Relaxed surfaces of CsN5Zr4 (R-3m)

Miller indices refer to the conventional cell with roughly a = 3.3 Å, c = 45.1 Å. A slab's termination, or an adsorbate's site, needn't be the most stable one. Unless it was free, the lattice is the bulk crystal's, which may come from another functional.

A (0001) slab (2 Cs, 10 N and 8 Zr atoms), relaxed in r2SCAN with the first 10 atoms held:
20
Lattice="3.3037 0 0 0 5.7221 0 0 0 31.3831" pbc="T T F"
N 0 0 13.079
N 1.652 2.861 13.079
Zr 0 1.907 14.422
Zr 1.652 4.768 14.422
N 1.652 0.954 15.692
N 0 3.815 15.692
Zr 0 0 16.961
Zr 1.652 2.861 16.961
N 0 1.907 18.304
N 1.652 4.768 18.304
Cs 0 0.104 8.353
N 0 1.884 10.718
N 1.652 4.794 10.666
Zr 0 3.802 11.563
Zr 1.652 0.966 11.652
Zr 1.652 0.942 19.731
Zr 0 3.827 19.82
N 0 0.023 20.665
N 1.652 2.836 20.717
Cs 0 1.803 23.03

A (0001) slab (1 Cs, 5 N and 4 Zr atoms), relaxed in r2SCAN with the first 3 atoms held:
10
Lattice="3.3037 0 0 -1.6518 2.8611 0 0 0 28.891" pbc="T T F"
N 0 0 13.079
Zr 0 1.907 14.422
N 1.652 0.954 15.692
Cs 0 0 8.441
N 0 1.907 10.653
Zr 1.652 0.954 11.698
Zr 0 0 17.018
N 0 1.907 18.2
Zr 1.652 0.954 19.877
N 0 0 20.585
